Relaxed point defects in SSe3Ag2As2Ba8 (P-4m2)

Each is one defect in a periodic cell, named by the atoms that it adds and removes. Nearby atoms may have rearranged, and its site needn't be the most stable one. Unless it was free, the lattice is the bulk crystal's, which may come from another functional.

One Ag vacancy (Ag7As8Ba32S4Se12, net moment 1 μB), relaxed in r2SCAN:
63
Lattice="13.3546 0 0 13.3546 13.3546 0 13.3546 0 13.4043" pbc="T T T"
S 6.677 0 -0.001
S 6.677 6.677 -0.001
Se 10.016 10.016 0
Se 16.693 10.016 0
Ba 6.677 3.339 0.156
Ba 13.355 3.339 0.172
Ba 13.355 10.016 0.156
Ba 20.032 10.016 0.163
Ba 6.677 0.001 3.257
Ba 13.355 0 3.258
As 6.677 3.339 3.315
As 13.355 3.339 3.32
Ba 13.355 6.677 3.258
Ba 20.032 6.676 3.257
As 13.355 10.016 3.314
As 20.032 10.016 3.313
Ag 10.016 0 3.395
Ag 16.693 0 3.395
Ba 10.015 3.339 3.354
Ba 16.694 3.339 3.354
Ag 16.693 6.677 3.395
Ag 23.371 6.677 3.395
Ba 16.692 10.016 3.351
Ba 23.371 10.016 3.351
Ba 13.355 3.339 6.483
Ba 20.032 3.339 6.486
Ba 20.032 10.016 6.475
Ba 26.709 10.016 6.485
Se 6.677 -0.001 6.699
Se 13.355 0.01 6.707
Se 10.025 3.339 6.708
Se 16.684 3.339 6.708
Se 13.355 6.667 6.707
Se 20.032 6.678 6.699
Se 16.693 10.016 6.701
Se 23.37 10.016 6.701
Ba 16.697 6.68 6.928
Ba 23.367 6.68 6.928
Ba 23.367 13.352 6.928
Ba 30.052 13.352 6.928
Ag 20.032 3.339 10.012
Ag 20.032 10.016 10.008
Ag 26.709 10.016 10.018
As 16.686 0.007 10.089
Ba 20.032 0.012 10.144
As 23.378 0.007 10.089
Ba 13.355 0.091 10.141
Ba 16.598 3.339 10.052
Ba 23.465 3.339 10.052
Ba 26.709 6.586 10.141
Ba 20.032 6.665 10.144
As 23.378 6.67 10.089
As 30.04 6.67 10.089
Ba 23.382 10.016 10.053
Ba 30.036 10.016 10.053
Ba 23.368 6.679 13.238
Ba 30.051 6.679 13.238
Ba 30.051 13.353 13.238
Ba 36.722 13.353 13.238
S 26.709 0.016 13.399
Se 23.38 3.339 13.401
Se 30.039 3.339 13.401
S 26.709 6.661 13.399
